Relaxed crystal structures

Na11V4O16 (Pm), relaxed in r2SCAN+U:
{"group": "Pm", "cell": {"a": 8.217, "b": 7.12, "c": 8.164, "beta": 94.97}, "sites": [["Na", "2c", 0.658, 0.2434, 0.327], ["Na", "2c", 0.1449, 0.2559, 0.8249], ["Na", "2c", 0.5696, 0.2654, 0.8882], ["Na", "2c", 0.0776, 0.2548, 0.3975], ["Na", "1b", 0.3966, 0.5, 0.5384], ["Na", "1a", 0.3216, 0, 0.1552], ["Na", "1a", 0.813, 0, 0.6519], ["V", "1a", 0.4062, 0, 0.5818], ["V", "1a", 0.9089, 0, 0.0707], ["V", "1b", 0.3431, 0.5, 0.1562], ["V", "1b", 0.827, 0.5, 0.6485], ["O", "2c", 0.7741, 0.1829, 0.0884], ["O", "2c", 0.29, 0.1992, 0.5986], ["O", "2c", 0.345, 0.299, 0.0375], ["O", "2c", 0.8535, 0.2976, 0.5361], ["O", "1a", 0.4944, 0, 0.3972], ["O", "1a", 0.9928, 0, 0.8879], ["O", "1b", 0.6349, 0.5, 0.7174], ["O", "1b", 0.1856, 0.5, 0.2782], ["O", "1b", 0.5139, 0.5, 0.2907], ["O", "1b", -0.0277, 0.5, 0.808], ["O", "1a", 0.5583, 0, 0.7381], ["O", "1a", 0.0558, 0, 0.2302]]}

CoVO4 (C2/m), relaxed in r2SCAN+U:
{"group": "C2/m", "cell": {"a": 11.616, "b": 3.671, "c": 6.273, "beta": 107.87}, "sites": [["Co", "4i", 0.2071, 0, 0.3221], ["V", "4i", 0.1023, 0, 0.7349], ["O", "4i", 0.0506, 0, 0.3465], ["O", "4i", 0.147, 0, 0.0087], ["O", "4i", 0.2604, 0, 0.6405], ["O", "4i", 0.3673, 0, 0.3121]]}
